Relaxed structures: Im-3m Ta(110) on P42/mnm MgF2(110)

8 cells of Ta(110) on 3 of MgF2(110), with [001] along [1-10]; the film is strained by −1.6% and −2.5% in the plane and +2.3% along its normal. The learned potential PET-MAD placed the film on the substrate, for up to three pairs of terminations. DFT then relaxed up to 6 Å on each side of the interface, with the rest of the substrate held and the rest of the film rigid, and the same atoms of each slab alone.

The interface (F72Mg36Ta40), relaxed in r2SCAN+rVV10:
148
Lattice="0 6.4861 0 -9.08 0 0 0 0 44.8" pbc="T T F"
F -6.056 0.006 7.255
F -3.029 0.006 7.255
F -0.003 0.006 7.255
Mg -7.568 0.001 8.406
Mg -4.542 0.001 8.406
Mg -1.515 0.001 8.406
F -7.565 4.469 8.442
F -4.538 4.469 8.442
F -1.511 4.469 8.442
F -7.565 2.018 8.453
F -4.538 2.018 8.453
F -1.512 2.018 8.453
Mg -9.078 3.244 8.661
Mg -6.052 3.244 8.661
Mg -3.025 3.244 8.661
F -6.055 6.482 9.812
F -3.029 6.482 9.812
F -0.002 6.482 9.812
F -6.053 3.248 10.568
F -3.027 3.248 10.568
F 0 3.248 10.568
Mg -6.053 0 11.784
Mg -3.026 0 11.784
Mg 0 0 11.784
F -7.566 1.288 11.817
F -4.54 1.288 11.817
F -1.513 1.288 11.817
F -7.566 5.201 11.823
F -4.539 5.201 11.823
F -1.513 5.201 11.823
Mg -7.567 3.245 11.865
Mg -4.54 3.245 11.865
Mg -1.513 3.245 11.865
F -6.053 3.243 13.115
F -3.027 3.243 13.115
F 0 3.243 13.115
F -6.053 0 13.799
F -3.027 0 13.799
F 0 0 13.799
Mg -7.567 0 15.079
Mg -4.54 0 15.079
Mg -1.513 0 15.079
F -7.567 1.963 15.079
F -4.54 1.963 15.079
F -1.513 1.963 15.079
Mg -6.053 3.243 15.079
Mg -3.027 3.243 15.079
Mg 0 3.243 15.079
F -7.567 4.523 15.079
F -4.54 4.523 15.079
F -1.513 4.523 15.079
F -6.053 0 16.358
F -3.027 0 16.358
F 0 0 16.358
F -6.053 3.243 17.042
F -3.027 3.243 17.042
F 0 3.243 17.042
Mg -6.053 0 18.322
Mg -3.027 0 18.322
Mg 0 0 18.322
F -7.567 1.28 18.322
F -4.54 1.28 18.322
F -1.513 1.28 18.322
Mg -7.567 3.243 18.322
Mg -4.54 3.243 18.322
Mg -1.513 3.243 18.322
F -7.567 5.206 18.322
F -4.54 5.206 18.322
F -1.513 5.206 18.322
F -6.053 3.243 19.601
F -3.027 3.243 19.601
F 0 3.243 19.601
F -6.053 0 20.285
F -3.027 0 20.285
F 0 0 20.285
Mg -6.053 3.235 21.539
F -7.574 1.959 21.57
F -4.533 1.959 21.57
F -1.513 1.957 21.567
Mg -3.022 3.24 21.554
Mg -0.004 3.24 21.554
F -7.566 4.518 21.574
F -4.54 4.518 21.574
F -1.513 4.519 21.561
Mg -7.569 6.482 21.598
Mg -4.537 6.482 21.598
Mg -1.513 6.481 21.591
F -6.053 0.016 22.883
F -3.017 6.465 22.893
F -0.01 6.465 22.893
F -6.053 3.214 23.49
F -3.007 3.24 23.519
F -0.02 3.24 23.519
Mg -7.56 3.217 24.733
Mg -4.547 3.217 24.734
F -7.606 1.258 24.788
F -4.501 1.258 24.789
Mg -1.513 3.247 24.808
F -7.528 5.182 24.788
F -4.578 5.182 24.789
Mg -6.053 0.02 24.904
F -1.513 1.288 24.854
F -1.514 5.2 24.856
Mg -9.077 6.453 24.917
Mg -3.029 6.453 24.918
F -6.054 2.996 26.025
F -3.095 3.35 26.072
F -9.012 3.352 26.071
Ta -6.057 2.263 28.123
Ta -8.379 3.928 28.135
Ta -3.734 3.929 28.136
Ta -8.286 0.613 28.347
Ta -3.829 0.612 28.347
Ta -1.517 2.178 28.335
Ta -6.058 5.528 28.35
Ta -1.516 5.592 28.326
Ta -1.517 0.647 30.641
Ta -6.056 0.659 30.619
Ta -8.322 2.28 30.571
Ta -3.791 2.28 30.571
Ta -6.056 3.872 30.566
Ta -1.516 3.888 30.589
Ta -8.323 5.493 30.608
Ta -3.79 5.493 30.608
Ta -8.326 0.642 32.976
Ta -3.786 0.642 32.976
Ta -6.056 2.264 32.976
Ta -1.516 2.264 32.976
Ta -8.326 3.885 32.976
Ta -3.786 3.885 32.976
Ta -6.056 5.507 32.976
Ta -1.516 5.507 32.976
Ta -6.055 0.642 35.38
Ta -1.515 0.642 35.38
Ta -8.325 2.263 35.38
Ta -3.785 2.263 35.38
Ta -6.055 3.885 35.38
Ta -1.515 3.885 35.38
Ta -8.325 5.506 35.38
Ta -3.785 5.506 35.38
Ta -8.322 0.641 37.642
Ta -3.782 0.641 37.642
Ta -6.052 2.262 37.642
Ta -1.512 2.262 37.642
Ta -8.322 3.884 37.642
Ta -3.782 3.884 37.642
Ta -6.052 5.506 37.642
Ta -1.512 5.506 37.642

The strained slab of Im-3m Ta(110) alone (Ta40), relaxed in r2SCAN+rVV10:
40
Lattice="0 6.4861 0 -9.08 0 0 0 0 22.4" pbc="T T F"
Ta -8.327 0.607 6.541
Ta -3.787 0.607 6.541
Ta -6.057 2.228 6.541
Ta -1.516 2.228 6.541
Ta -8.327 3.85 6.541
Ta -3.787 3.849 6.541
Ta -6.056 5.471 6.541
Ta -1.517 5.471 6.541
Ta -6.056 0.607 8.838
Ta -1.516 0.607 8.838
Ta -8.326 2.228 8.838
Ta -3.787 2.228 8.838
Ta -6.056 3.85 8.838
Ta -1.516 3.85 8.838
Ta -8.326 5.471 8.838
Ta -3.787 5.471 8.838
Ta -8.326 0.607 11.201
Ta -3.786 0.607 11.201
Ta -6.056 2.228 11.201
Ta -1.516 2.228 11.201
Ta -8.326 3.849 11.201
Ta -3.786 3.849 11.201
Ta -6.056 5.471 11.201
Ta -1.516 5.471 11.201
Ta -6.055 0.606 13.606
Ta -1.515 0.606 13.606
Ta -8.325 2.228 13.606
Ta -3.785 2.228 13.606
Ta -6.055 3.849 13.606
Ta -1.515 3.849 13.606
Ta -8.325 5.471 13.606
Ta -3.785 5.471 13.606
Ta -8.322 0.605 15.867
Ta -3.782 0.605 15.867
Ta -6.052 2.227 15.867
Ta -1.512 2.227 15.867
Ta -8.322 3.848 15.867
Ta -3.782 3.848 15.867
Ta -6.052 5.47 15.867
Ta -1.512 5.47 15.867
